Relaxed structures from a DFT study of a C dangling bond (backed by three C, a C on a Si site of the top layer) near the interface of SiO2 on the polar faces of 4H-SiC (model 4)

They can include metastable forms and reference structures, such as a clean host or a free molecule. Learned potentials proposed many of the starting structures, and made any amorphous part.

A reaction's end (C92H8O62Si118), relaxed in r2SCAN:
280
Lattice="11.0972 0 0 -0.4268 11.089 0 -0.2095 -0.4619 25.8273" pbc="T T T"
C 8.883 4.117 0.642
C 10.212 9.211 0.552
C 1.644 0.39 0.707
C 9.737 1.12 0.716
C 6.711 1.914 0.685
C 0.761 3.326 0.708
C 7.175 9.96 0.683
C 4.179 10.663 0.738
C 3.767 2.572 0.826
C 5.92 4.713 0.807
C 2.945 5.531 0.775
C -0.044 6.276 0.758
C 8.045 7.029 0.787
C 5.07 7.734 0.823
C 2.182 8.558 0.761
Si 6.314 0.149 1.254
Si 0.35 1.605 1.342
Si 8.449 2.369 1.295
Si 10.593 4.566 1.339
Si 1.679 6.785 1.302
Si 9.768 7.517 1.306
Si 0.803 9.744 1.307
Si 8.919 10.456 1.256
Si 3.348 0.839 1.373
Si 2.478 3.814 1.353
Si 7.626 5.301 1.369
Si 4.644 6.004 1.36
Si 6.77 8.235 1.38
Si 5.444 3.054 1.513
Si 3.841 8.969 1.511
C 6.349 0.127 3.194
C 0.364 1.597 3.231
C 8.47 2.347 3.209
C 10.603 4.556 3.233
C 1.663 6.788 3.218
C 9.765 7.522 3.214
C 0.795 9.724 3.212
C 8.912 10.459 3.18
C 3.354 0.844 3.263
C 5.476 3.058 3.347
C 2.49 3.811 3.252
C 7.624 5.292 3.259
C 4.656 6.016 3.262
C 6.776 8.254 3.263
C 3.81 8.985 3.345
Si 9.75 1.103 3.837
Si -0.053 6.289 3.845
Si 10.184 9.237 3.846
Si 7.202 9.984 3.844
Si 1.642 0.361 3.864
Si 6.779 1.831 3.884
Si 3.759 2.572 3.908
Si 0.783 3.323 3.867
Si 8.903 4.06 3.87
Si 5.924 4.797 3.909
Si 2.932 5.54 3.863
Si 8.062 7.022 3.869
Si 5.085 7.742 3.912
Si 2.076 8.497 3.88
Si 4.229 10.725 3.893
C 9.751 1.102 5.737
C -0.058 6.282 5.739
C 10.183 9.241 5.74
C 7.199 9.983 5.745
C 1.645 0.364 5.754
C 6.778 1.836 5.773
C 3.774 2.576 5.782
C 0.786 3.319 5.753
C 8.904 4.055 5.758
C 5.924 4.798 5.784
C 2.931 5.54 5.752
C 8.056 7.018 5.757
C 5.074 7.754 5.784
C 2.072 8.502 5.763
C 4.222 10.724 5.776
Si 8.055 0.608 6.399
Si 5.068 1.352 6.415
Si 2.066 2.094 6.396
Si 10.18 2.824 6.392
Si 7.205 3.563 6.408
Si 4.209 4.303 6.395
Si 1.22 5.047 6.374
Si 9.334 5.782 6.382
Si 6.348 6.523 6.406
Si 3.358 7.265 6.39
Si 0.363 8.007 6.382
Si 8.475 8.748 6.379
Si 5.498 9.487 6.406
Si 2.507 10.228 6.392
Si 10.606 10.966 6.379
C -0.062 -0.116 8.275
C 8.051 0.61 8.296
C 5.068 1.349 8.312
C 2.071 2.103 8.284
C 10.18 2.822 8.295
C 7.205 3.564 8.305
C 4.213 4.295 8.279
C 1.222 5.046 8.26
C 9.329 5.781 8.275
C 6.336 6.524 8.287
C 3.358 7.264 8.275
C 0.363 8.009 8.277
C 8.471 8.748 8.274
C 5.495 9.489 8.31
C 2.508 10.232 8.288
Si 1.651 0.384 8.893
Si 9.749 1.098 8.931
Si 6.776 1.842 8.94
Si 3.781 2.576 8.921
Si 0.789 3.334 8.914
Si 8.914 4.061 8.931
Si 5.913 4.794 8.912
Si 2.935 5.527 8.884
Si -0.057 6.27 8.885
Si 8.041 7.015 8.89
Si 5.06 7.76 8.919
Si 2.082 8.498 8.891
Si 10.176 9.251 8.888
Si 7.207 9.98 8.933
Si 4.211 10.717 8.946
C 2.942 5.517 10.746
C 1.647 0.394 10.773
C 9.738 1.095 10.841
C 6.777 1.842 10.832
C 3.782 2.559 10.814
C 0.786 3.343 10.806
C 8.919 4.068 10.838
C 5.906 4.79 10.788
C -0.05 6.271 10.761
C 8.036 7.014 10.761
C 5.057 7.765 10.816
C 2.083 8.495 10.77
C 10.18 9.255 10.768
C 7.21 9.98 10.838
C 4.209 10.711 10.872
Si 9.759 7.51 11.328
Si 0.803 9.746 11.346
Si 0.349 1.622 11.397
Si 2.515 3.798 11.437
Si 7.606 5.288 11.419
Si 4.627 6.025 11.4
Si 1.671 6.747 11.358
Si 6.776 8.252 11.432
Si 6.364 0.126 11.476
Si 3.34 0.857 11.46
Si 8.474 2.352 11.487
Si 5.479 3.066 11.465
Si 10.626 4.584 11.496
Si 3.763 8.971 11.482
Si 8.915 10.449 11.51
C 9.757 7.511 13.148
C 1.711 6.704 13.202
C 0.848 9.789 13.188
C 0.324 1.644 13.259
C 7.576 5.28 13.302
C 4.612 6.028 13.275
C 6.789 8.248 13.328
C 6.393 0.132 13.381
C 8.455 2.374 13.409
C 5.308 3.024 13.389
C 2.664 3.665 13.352
C 3.455 1.118 13.491
C 10.662 4.612 13.506
C 3.749 8.976 13.454
C 8.936 10.423 13.548
C 3.814 2.633 13.737
Si 1.522 0.396 13.836
Si 8.106 7.013 13.825
Si 5.824 4.769 13.918
Si 2.944 5.458 13.893
Si 0.014 6.48 13.937
Si 5.103 7.698 13.94
Si 1.913 8.426 13.943
Si 9.749 1.131 14.005
Si 6.726 1.893 14.028
Si 0.89 3.308 13.985
Si 8.87 4.122 14.027
Si 10.347 9.095 13.95
Si 4.293 10.71 13.967
Si 7.167 9.936 14.072
H 3.178 0.763 14.529
C 0.385 8.02 15.159
O 8.44 6.984 15.438
O 1.398 0.413 15.49
O 5.669 4.919 15.546
O 2.826 5.49 15.524
O 10.008 1.247 15.639
O 0.872 3.016 15.625
O 5.371 7.517 15.561
O 4.291 10.636 15.61
O 6.947 1.908 15.654
O 8.609 4.355 15.654
O 6.801 9.862 15.704
Si 0.423 1.55 16.185
H 0.387 8.069 16.241
Si 8.459 5.751 16.498
Si 5.614 6.22 16.527
Si 5.484 10.196 16.633
Si 2.904 5.513 17.132
Si 6.726 1.849 17.248
O 7.053 6.04 17.313
O 9.79 5.746 17.402
O 1.448 6.118 17.548
O 4.313 6.28 17.499
O 6.252 0.354 17.589
O 5.532 2.869 17.592
O 0.554 1.442 17.765
O 4.891 9.18 17.771
O 3.19 4.122 17.909
O 8.023 2.025 18.222
Si -0.022 6.218 18.243
O -0.361 7.772 18.582
Si 4.465 3.439 18.654
Si 0.233 0.878 19.242
O 10.484 10.388 19.159
Si 4.58 9.618 19.318
O 3.928 -0.269 19.442
O 3.751 2.285 19.487
O 0.045 5.246 19.558
Si -0.024 8.957 19.629
O 5.383 4.323 19.683
O 10.121 1.794 19.825
Si 8.499 1.978 19.787
O 1.578 9.014 19.762
O 5.949 10.011 20.022
O 1.588 0.94 20.125
Si 3.208 0.967 20.189
O 2.251 6.473 20.236
O 4.025 8.368 20.194
O 7.916 3.385 20.39
Si 2.525 8.026 20.628
O 7.963 0.764 20.735
Si 1.086 5.457 20.761
Si 6.432 3.892 20.856
O 8.25 9.271 20.937
O 10.577 8.49 21.1
Si 7.068 10.35 21.092
O 1.813 4.155 21.401
O 5.802 2.593 21.583
O 8.573 6.746 21.724
O 3.654 1.068 21.755
Si 9.15 8.257 21.802
O 6.535 5.138 21.879
O 0.396 6.177 22.038
O 2.143 8.216 22.208
Si 4.574 2.154 22.515
O 6.56 10.08 22.611
Si 7.486 6.104 22.749
O 3.787 3.503 22.949
Si 2.448 4.37 22.899
Si 1.392 7.024 23.033
O 2.618 5.952 23.299
O 6.634 7.379 23.373
O 9.183 8.56 23.408
Si 6.249 8.947 23.735
O 5.207 1.536 23.882
O 8.236 5.175 23.889
O 4.641 9.035 23.946
O 7.654 2.548 24.045
O 2.968 -0.345 24.14
O 0.995 1.433 24.106
O 10.121 3.255 24.09
O 1.473 3.929 24.084
O -0.022 10.061 24.072
O 0.331 7.468 24.176
Si 10.373 8.68 24.515
Si 8.652 3.73 24.576
Si 1.471 0.004 24.678
Si 0.473 2.847 24.689
Si 6.272 2.274 24.858
Si 3.466 9.626 24.873
O 7.041 9.462 25.055
O 5.74 3.834 25.215
O 2.455 8.327 25.198
H 9.533 0.668 25.443
H 2.773 5.079 25.512
H -0.257 5.797 25.491
H 7.796 6.568 25.523
H 3.623 2.122 25.559
H 4.802 7.277 25.557

A reaction's end (C92H8O62Si118), relaxed in r2SCAN:
280
Lattice="11.0972 0 0 -0.4268 11.089 0 -0.2095 -0.4619 25.8273" pbc="T T T"
C 8.883 4.119 0.64
C 10.211 9.212 0.555
C 1.643 0.391 0.706
C 9.735 1.121 0.714
C 6.711 1.915 0.683
C 0.759 3.327 0.708
C 7.174 9.959 0.68
C 4.178 10.664 0.737
C 3.767 2.574 0.824
C 5.92 4.714 0.805
C 2.944 5.533 0.775
C -0.046 6.277 0.759
C 8.044 7.03 0.786
C 5.069 7.735 0.823
C 2.18 8.559 0.762
Si 6.314 0.15 1.25
Si 0.348 1.606 1.34
Si 8.449 2.371 1.293
Si 2.477 3.816 1.35
Si 10.591 4.567 1.337
Si 1.677 6.787 1.301
Si 9.767 7.519 1.307
Si 0.802 9.745 1.308
Si 8.917 10.457 1.254
Si 3.347 0.84 1.37
Si 7.626 5.303 1.368
Si 4.643 6.005 1.358
Si 6.769 8.236 1.38
Si 5.444 3.055 1.51
Si 3.84 8.97 1.51
C 6.348 0.128 3.192
C 0.361 1.599 3.23
C 8.47 2.35 3.208
C 10.601 4.559 3.232
C 1.66 6.791 3.216
C 9.762 7.524 3.216
C 0.794 9.725 3.212
C 8.91 10.462 3.18
C 3.353 0.847 3.261
C 5.476 3.061 3.345
C 2.489 3.814 3.25
C 7.624 5.295 3.259
C 4.654 6.018 3.261
C 6.774 8.257 3.265
C 3.808 8.986 3.345
Si 9.748 1.105 3.836
Si -0.055 6.292 3.844
Si 10.182 9.239 3.846
Si 7.201 9.987 3.844
Si 1.64 0.362 3.86
Si 6.779 1.834 3.88
Si 3.758 2.574 3.904
Si 0.78 3.326 3.863
Si 8.902 4.063 3.869
Si 5.924 4.8 3.906
Si 2.93 5.543 3.86
Si 8.06 7.025 3.871
Si 5.084 7.743 3.912
Si 2.074 8.499 3.88
Si 4.228 10.727 3.889
C 1.642 0.366 5.749
C 9.749 1.106 5.739
C 0.782 3.324 5.749
C 2.927 5.546 5.748
C -0.06 6.286 5.739
C 10.18 9.245 5.74
C 7.198 9.988 5.746
C 6.779 1.84 5.769
C 3.772 2.58 5.779
C 8.903 4.059 5.758
C 5.925 4.802 5.781
C 8.053 7.022 5.761
C 5.073 7.756 5.786
C 2.07 8.504 5.763
C 4.221 10.725 5.772
Si 8.052 0.612 6.401
Si 5.07 1.353 6.405
Si 2.06 2.096 6.384
Si 10.178 2.827 6.392
Si 7.203 3.566 6.406
Si 4.208 4.312 6.383
Si 1.217 5.051 6.372
Si 9.332 5.786 6.384
Si 6.346 6.526 6.409
Si 3.356 7.269 6.391
Si 0.361 8.011 6.384
Si 8.474 8.753 6.383
Si 5.498 9.489 6.405
Si 2.506 10.231 6.388
Si 10.603 10.968 6.378
C -0.066 -0.113 8.274
C 8.048 0.616 8.303
C 5.07 1.35 8.299
C 2.061 2.105 8.268
C 10.177 2.826 8.298
C 7.204 3.569 8.306
C 4.212 4.309 8.263
C 1.219 5.05 8.26
C 9.326 5.786 8.277
C 6.333 6.527 8.295
C 3.355 7.269 8.28
C 0.36 8.014 8.279
C 8.469 8.755 8.278
C 5.495 9.49 8.309
C 2.507 10.235 8.281
Si 1.647 0.384 8.885
Si 9.748 1.101 8.938
Si 6.774 1.849 8.94
Si 3.777 2.585 8.866
Si 0.785 3.338 8.908
Si 8.912 4.067 8.937
Si 5.912 4.797 8.911
Si 2.932 5.534 8.88
Si -0.061 6.276 8.888
Si 8.04 7.023 8.895
Si 5.057 7.765 8.928
Si 2.077 8.505 8.896
Si 10.175 9.256 8.897
Si 7.203 9.986 8.943
Si 4.211 10.715 8.936
C 3.774 2.579 10.731
C 1.65 0.397 10.761
C 9.74 1.098 10.841
C 6.772 1.855 10.846
C 0.783 3.345 10.812
C 8.918 4.074 10.84
C 5.906 4.789 10.8
C 2.94 5.521 10.753
C -0.053 6.277 10.761
C 8.033 7.025 10.76
C 5.053 7.768 10.823
C 2.08 8.503 10.773
C 10.18 9.264 10.777
C 7.202 9.992 10.846
C 4.211 10.713 10.851
Si 9.758 7.52 11.337
Si 3.355 0.88 11.396
Si 0.354 1.611 11.414
Si 5.451 3.064 11.402
Si 2.511 3.797 11.376
Si 7.612 5.303 11.427
Si 4.631 6.03 11.425
Si 1.665 6.758 11.36
Si 6.773 8.262 11.443
Si 0.805 9.757 11.365
Si 6.353 0.133 11.508
Si 8.483 2.356 11.499
Si 10.62 4.593 11.502
Si 3.758 8.982 11.492
Si 8.908 10.453 11.525
C 1.715 6.697 13.198
C 9.764 7.519 13.154
C 0.856 9.811 13.206
C 0.341 1.613 13.27
C 5.139 2.966 13.328
C 2.644 3.635 13.329
C 7.586 5.308 13.292
C 4.635 6.012 13.293
C 6.782 8.26 13.331
C 6.361 0.16 13.399
C 3.388 1.071 13.375
C 8.483 2.366 13.403
C 3.751 2.57 13.476
C 10.664 4.614 13.507
C 3.743 8.996 13.461
C 8.921 10.42 13.555
Si 8.103 7.032 13.829
Si 1.647 0.429 13.877
Si 2.967 5.47 13.88
Si 0.018 6.483 13.943
Si 5.094 7.708 13.938
Si 1.916 8.433 13.937
Si 9.767 1.114 14.008
Si 0.847 3.277 13.973
Si 8.858 4.129 14.03
Si 5.861 4.69 13.986
Si 10.356 9.111 13.953
Si 4.223 10.777 13.99
Si 6.741 1.959 14.084
Si 7.129 9.958 14.085
H 6.798 3.518 14.644
C 0.396 8.019 15.16
O 8.428 7.007 15.445
O 1.484 0.444 15.523
O 2.752 5.433 15.5
O 10.048 1.22 15.64
O 0.881 3.019 15.615
O 5.499 4.954 15.581
O 5.333 7.553 15.564
O 4.246 10.678 15.634
O 7.006 1.658 15.692
O 8.636 4.388 15.663
O 6.753 9.844 15.713
Si 0.458 1.54 16.187
H 0.401 8.068 16.242
Si 8.422 5.777 16.506
Si 5.538 6.261 16.536
Si 5.435 10.183 16.638
Si 2.865 5.481 17.112
Si 6.749 1.751 17.273
O 6.993 6.056 17.288
O 5.569 2.818 17.541
O 9.716 5.769 17.463
O 1.395 6.032 17.545
O 4.219 6.328 17.489
O 6.218 0.289 17.666
O 0.552 1.463 17.774
O 3.236 4.084 17.846
O 4.842 9.144 17.764
O 8.041 1.957 18.241
Si -0.058 6.198 18.262
Si 4.503 3.401 18.604
O -0.335 7.768 18.581
Si 0.247 0.873 19.243
O 10.502 10.382 19.154
Si 4.586 9.584 19.32
O 3.783 2.259 19.45
O 3.953 -0.293 19.485
O 5.419 4.293 19.63
O 0.008 5.241 19.588
Si -0.008 8.953 19.629
Si 8.511 1.947 19.804
O 1.592 9.018 19.769
O 10.132 1.766 19.857
O 5.977 9.933 20.011
O 1.608 0.938 20.116
Si 3.227 0.961 20.184
O 2.222 6.468 20.238
O 4.029 8.337 20.205
O 7.935 3.366 20.385
Si 2.524 8.016 20.633
O 7.943 0.747 20.747
Si 6.448 3.882 20.829
Si 1.065 5.452 20.777
O 8.281 9.277 20.947
O -0.504 8.474 21.099
Si 7.071 10.323 21.089
O 1.808 4.154 21.409
O 5.809 2.598 21.572
O 8.576 6.743 21.717
O 3.651 1.094 21.755
O 6.543 5.137 21.845
Si 9.167 8.248 21.803
O 0.389 6.167 22.065
O 2.142 8.208 22.214
Si 4.583 2.17 22.508
O 6.555 10.059 22.606
Si 7.484 6.098 22.733
O 3.807 3.525 22.941
Si 2.455 4.372 22.901
Si 1.393 7.021 23.045
O 2.62 5.951 23.31
O 6.628 7.365 23.366
O 9.19 8.543 23.411
Si 6.245 8.932 23.732
O 5.21 1.545 23.876
O 8.227 5.17 23.879
O 4.638 9.028 23.948
O 7.66 2.544 24.046
O 2.967 -0.344 24.14
O 0.98 1.427 24.106
O 10.127 3.269 24.088
O 1.494 3.913 24.09
O -0.022 10.054 24.073
O 0.338 7.465 24.193
Si 10.375 8.674 24.52
Si 8.653 3.733 24.572
Si 1.468 0.002 24.677
Si 0.474 2.846 24.689
Si 6.275 2.276 24.856
Si 3.465 9.626 24.872
O 7.04 9.447 25.053
O 5.744 3.837 25.214
O 2.455 8.329 25.201
H 9.533 0.669 25.441
H 2.771 5.082 25.512
H -0.26 5.799 25.491
H 7.795 6.57 25.522
H 3.624 2.124 25.557
H 4.802 7.28 25.557

A reaction's end (C92H8O62Si118), relaxed in r2SCAN:
280
Lattice="11.0972 0 0 -0.4268 11.089 0 -0.2095 -0.4619 25.8273" pbc="T T T"
C 8.883 4.116 0.645
C 10.213 9.208 0.551
C 1.643 0.389 0.707
C 9.736 1.119 0.715
C 6.712 1.914 0.689
C 0.761 3.326 0.706
C 7.174 9.961 0.679
C 4.178 10.662 0.738
C 3.767 2.571 0.825
C 5.92 4.712 0.807
C 2.944 5.531 0.773
C -0.046 6.275 0.759
C 8.044 7.029 0.788
C 5.069 7.734 0.821
C 2.18 8.558 0.761
Si 6.313 0.148 1.253
Si 0.349 1.604 1.34
Si 8.45 2.368 1.297
Si 10.592 4.565 1.338
Si 1.678 6.785 1.3
Si 9.768 7.516 1.307
Si 0.802 9.743 1.308
Si 8.918 10.455 1.252
Si 3.346 0.838 1.371
Si 2.477 3.814 1.35
Si 7.626 5.301 1.369
Si 4.642 6.004 1.357
Si 6.768 8.236 1.378
Si 5.443 3.053 1.513
Si 3.839 8.968 1.51
C 6.348 0.127 3.193
C 0.362 1.598 3.23
C 8.47 2.348 3.21
C 10.601 4.557 3.233
C 1.661 6.79 3.216
C 9.763 7.523 3.216
C 0.793 9.724 3.212
C 8.911 10.46 3.179
C 3.353 0.845 3.262
C 5.476 3.059 3.347
C 2.489 3.812 3.251
C 7.624 5.293 3.26
C 4.654 6.017 3.26
C 6.774 8.256 3.263
C 3.808 8.985 3.344
Si 9.749 1.103 3.837
Si -0.055 6.291 3.844
Si 10.182 9.238 3.846
Si 7.201 9.985 3.844
Si 1.64 0.361 3.862
Si 6.779 1.832 3.881
Si 3.757 2.573 3.906
Si 0.781 3.324 3.865
Si 8.903 4.061 3.87
Si 5.924 4.798 3.906
Si 2.93 5.542 3.86
Si 8.06 7.024 3.87
Si 5.084 7.742 3.911
Si 2.074 8.498 3.88
Si 4.227 10.725 3.89
C 9.75 1.104 5.74
C 2.927 5.544 5.748
C -0.06 6.285 5.739
C 10.181 9.244 5.741
C 7.198 9.986 5.746
C 1.643 0.366 5.751
C 6.779 1.837 5.77
C 3.773 2.578 5.78
C 0.783 3.322 5.75
C 8.903 4.056 5.759
C 5.923 4.801 5.78
C 8.053 7.021 5.759
C 5.072 7.755 5.785
C 2.07 8.503 5.763
C 4.221 10.723 5.773
Si 8.054 0.611 6.402
Si 5.07 1.351 6.406
Si 2.061 2.095 6.389
Si 10.18 2.825 6.394
Si 7.201 3.564 6.404
Si 4.208 4.311 6.384
Si 1.217 5.049 6.372
Si 9.331 5.785 6.382
Si 6.345 6.525 6.407
Si 3.355 7.267 6.391
Si 0.361 8.011 6.383
Si 8.474 8.751 6.382
Si 5.497 9.488 6.404
Si 2.505 10.231 6.389
Si 10.604 10.969 6.381
C -0.063 -0.111 8.277
C 8.052 0.614 8.305
C 5.071 1.346 8.3
C 2.066 2.106 8.275
C 10.181 2.826 8.301
C 7.199 3.566 8.301
C 4.211 4.307 8.264
C 1.218 5.049 8.259
C 9.324 5.784 8.273
C 6.331 6.526 8.293
C 3.353 7.267 8.281
C 0.36 8.014 8.276
C 8.47 8.752 8.277
C 5.495 9.489 8.308
C 2.505 10.235 8.283
Si 1.648 0.387 8.894
Si 9.753 1.102 8.945
Si 6.775 1.845 8.936
Si 3.783 2.585 8.874
Si 0.789 3.339 8.917
Si 8.908 4.063 8.928
Si 5.909 4.796 8.908
Si 2.928 5.53 8.882
Si -0.063 6.276 8.885
Si 8.038 7.019 8.892
Si 5.054 7.763 8.926
Si 2.076 8.505 8.896
Si 10.176 9.256 8.895
Si 7.205 9.982 8.939
Si 4.209 10.712 8.935
C 3.788 2.58 10.744
C 1.652 0.406 10.773
C 6.773 1.846 10.842
C 0.789 3.353 10.822
C 8.906 4.065 10.822
C 5.898 4.793 10.798
C 2.932 5.517 10.756
C -0.06 6.276 10.753
C 8.029 7.019 10.759
C 5.049 7.767 10.821
C 2.077 8.504 10.77
C 10.181 9.266 10.77
C 7.204 9.985 10.841
C 9.746 1.101 10.853
C 4.208 10.708 10.853
Si 9.755 7.521 11.327
Si 3.359 0.883 11.4
Si 0.358 1.629 11.449
Si 5.468 3.067 11.411
Si 2.522 3.795 11.391
Si 7.605 5.293 11.416
Si 4.613 6.035 11.425
Si 1.657 6.758 11.359
Si 6.768 8.255 11.44
Si 0.805 9.761 11.366
Si 6.352 0.12 11.486
Si 8.48 2.352 11.493
Si 10.603 4.591 11.492
Si 3.754 8.975 11.496
Si 8.912 10.453 11.522
C 9.745 7.528 13.138
C 1.693 6.716 13.186
C 0.854 9.828 13.205
C 0.351 1.67 13.304
C 2.744 3.588 13.329
C 7.548 5.277 13.293
C 4.57 6.035 13.287
C 6.774 8.246 13.33
C 6.354 0.119 13.384
C 3.422 1.081 13.378
C 8.449 2.361 13.414
C 5.275 2.998 13.396
C 10.589 4.619 13.438
C 3.793 2.576 13.5
C 3.734 8.987 13.475
C 8.92 10.426 13.54
Si 8.101 7.019 13.819
Si 1.642 0.461 13.874
Si 5.793 4.806 13.914
Si -0.007 6.472 13.92
Si 1.895 8.435 13.936
Si 10.35 9.115 13.939
Si 9.784 1.122 14.01
Si 6.734 1.845 14.023
Si 8.852 4.119 14.002
Si 2.866 5.447 13.974
Si 5.085 7.698 13.962
Si 4.206 10.761 13.987
Si 0.886 3.422 14.076
Si 7.144 9.935 14.069
H 1.412 4.84 14.692
C 0.374 8.014 15.148
O 8.455 6.976 15.424
O 1.495 0.423 15.52
O 5.742 4.901 15.548
O 6.923 1.926 15.648
O 8.64 4.345 15.635
O 3.142 5.631 15.585
O 5.405 7.495 15.575
O 4.253 10.694 15.627
O 10.029 1.157 15.652
O 0.835 2.975 15.685
O 6.763 9.87 15.696
Si 0.442 1.486 16.197
H 0.37 8.078 16.229
Si 8.516 5.741 16.48
Si 5.678 6.205 16.545
Si 5.45 10.218 16.625
Si 3.013 5.583 17.186
Si 6.723 1.856 17.251
O 9.877 5.745 17.345
O 7.126 6.018 17.318
O 1.53 6.175 17.524
O 6.261 0.359 17.588
O 5.514 2.864 17.59
O 4.448 6.278 17.612
O 0.559 1.379 17.78
O 4.854 9.2 17.759
O 3.213 4.159 17.932
O 8.015 2.045 18.227
Si 0.047 6.224 18.208
O -0.33 7.761 18.582
Si 4.471 3.442 18.673
O 10.475 10.366 19.198
Si 0.232 0.854 19.261
Si 4.582 9.626 19.314
O 3.939 -0.256 19.461
O 3.735 2.295 19.496
O 0.116 5.234 19.512
Si -0.014 8.939 19.643
O 5.405 4.305 19.7
O 10.122 1.784 19.829
Si 8.504 1.975 19.79
O 1.588 9.012 19.778
O 5.973 9.995 19.993
O 1.585 0.929 20.149
Si 3.204 0.972 20.201
O 2.292 6.473 20.239
O 4.04 8.383 20.208
O 7.933 3.378 20.414
Si 2.543 8.028 20.638
O 7.961 0.757 20.73
Si 1.126 5.447 20.741
Si 6.446 3.878 20.875
O 8.261 9.267 20.942
O 10.583 8.459 21.109
Si 7.072 10.339 21.081
O 1.849 4.148 21.393
O 5.813 2.579 21.597
O 8.569 6.737 21.731
O 3.651 1.073 21.768
Si 9.152 8.245 21.805
O 6.536 5.124 21.899
O 0.416 6.157 22.015
O 2.151 8.207 22.216
Si 4.58 2.149 22.526
O 6.549 10.068 22.597
Si 7.484 6.1 22.759
Si 2.461 4.363 22.899
O 3.803 3.501 22.967
Si 1.393 7.01 23.025
O 2.622 5.944 23.306
O 6.631 7.374 23.381
O 9.181 8.553 23.412
Si 6.245 8.945 23.731
O 5.211 1.526 23.893
O 8.239 5.176 23.902
O 4.637 9.031 23.947
O 7.656 2.546 24.049
O 2.969 -0.343 24.141
O 0.983 1.424 24.106
O 10.121 3.255 24.091
O 1.475 3.917 24.074
O -0.014 10.046 24.07
O 0.326 7.45 24.165
Si 10.376 8.669 24.512
Si 8.653 3.729 24.58
Si 1.47 -0.001 24.677
Si 0.472 2.843 24.686
Si 6.275 2.271 24.862
Si 3.464 9.625 24.872
O 7.036 9.469 25.05
O 5.743 3.832 25.216
O 2.447 8.33 25.198
H 9.532 0.669 25.442
H 2.771 5.08 25.51
H -0.259 5.796 25.491
H 7.796 6.569 25.524
H 3.624 2.123 25.559
H 4.8 7.279 25.556
